Relaxed structures from a DFT study of gaseous In(NH2)2; name: diamidoindium

They can include metastable forms and fragments. An ion may have rearranged or come apart. Learned potentials proposed many of the starting structures.

The neutral form of In(NH2)2 (4 H, 1 In and 2 N atoms, doublet), relaxed in ωB97X-D3(BJ):
7
pbc="F F F"
In 0.294 -1.019 -0.113
N 1.015 0.514 -1.278
H 1.797 0.295 -1.881
H 1.243 1.357 -0.763
N -1.057 -0.368 1.292
H -1.56 -1.082 1.802
H -1.732 0.302 0.942

The cation of In(NH2)2 (4 H, 1 In and 2 N atoms, charge +1, singlet), relaxed in ωB97X-D3(BJ):
7
pbc="F F F"
In 0.001 -0.005 -0.001
N 1.211 0.616 -1.366
H 1.419 0.007 -2.146
H 2.021 1.154 -1.089
N -1.259 -0.385 1.406
H -1.162 -1.244 1.93
H -2.231 -0.142 1.268

The anion of In(NH2)2 (4 H, 1 In and 2 N atoms, charge -1, singlet), relaxed in ωB97X-D3(BJ):
7
pbc="F F F"
In 0.346 -1.416 -0.206
N 0.832 0.414 -1.241
H 1.682 0.437 -1.794
H 0.799 1.272 -0.697
N -0.843 -0.362 1.255
H -1.587 -0.876 1.716
H -1.228 0.533 0.966
